Relaxed point defects in AlTe (P63/mmc)

Each is one defect in a periodic cell, named by the atoms that it adds and removes. Nearby atoms may have rearranged, and its site needn't be the most stable one. Unless it was free, the lattice is the bulk crystal's, which may come from another functional.

One Al vacancy (Al35Te36), relaxed in r2SCAN+rVV10:
71
Lattice="-12.2387 0 0 6.1193 -10.599 0 0 0 17.4035" pbc="T T T"
Te 1.964 -5.845 1.749
Te -4.158 -2.311 1.732
Te -0.224 -9.386 1.818
Te 4.001 -9.372 1.774
Te -2.096 -5.91 1.841
Te -6.202 -5.846 1.774
Te -0.01 -2.298 1.841
Te -8.303 -2.18 1.818
Te -4.653 -9.091 2.827
Al 1.97 -8.257 2.915
Al -4.201 -4.678 2.944
Al -8.183 -4.645 2.915
Al -2.13 -1.09 2.944
Al -6.171 -1.149 3.037
Al -0.042 -4.687 3.051
Al -2.124 -8.187 3.257
Al -10.291 -1.135 3.257
Al -5.697 -8.488 5.305
Al 2.102 -8.254 5.475
Al -8.12 -4.761 5.475
Al -3.968 -4.702 5.503
Al -1.992 -1.28 5.503
Al 0.049 -4.74 5.627
Al -6.072 -1.206 5.619
Al -1.868 -8.265 5.79
Al -10.095 -1.317 5.79
Te 4.321 -9.412 6.498
Te -6.008 -6.103 6.498
Te 2.126 -5.939 6.824
Te 0.205 -9.476 6.941
Te -1.998 -5.861 6.934
Te -8.01 -2.507 6.941
Te -4.022 -2.389 6.856
Te -0.003 -2.406 6.934
Te -3.92 -9.514 6.998
Te -6.128 -8.24 10.493
Te -2.035 -8.242 10.513
Te 2.048 -8.244 10.518
Te -8.156 -4.719 10.518
Te -4.091 -4.713 10.508
Te 0.001 -4.712 10.512
Te -10.199 -1.184 10.513
Te -6.121 -1.178 10.519
Te -2.044 -1.168 10.508
Al -4.09 -9.416 11.764
Al 0.004 -9.418 11.78
Al 4.088 -9.416 11.792
Al -6.121 -5.9 11.792
Al -2.046 -5.884 11.773
Al 2.039 -5.889 11.784
Al -8.161 -2.362 11.78
Al -4.078 -2.357 11.777
Al -0.008 -2.353 11.773
Al -4.103 -9.409 14.329
Al -0.007 -9.413 14.348
Al -2.057 -5.879 14.342
Al -8.171 -2.355 14.348
Al -4.084 -2.354 14.349
Al -0.018 -2.347 14.342
Al 4.081 -9.412 14.364
Al -6.128 -5.896 14.364
Al 2.031 -5.884 14.352
Te -6.12 -8.244 15.641
Te -2.059 -8.239 15.598
Te 2.029 -8.238 15.618
Te -8.17 -4.705 15.618
Te -4.089 -4.705 15.618
Te -0.015 -4.703 15.603
Te -10.213 -1.165 15.598
Te -6.129 -1.173 15.603
Te -2.05 -1.174 15.618
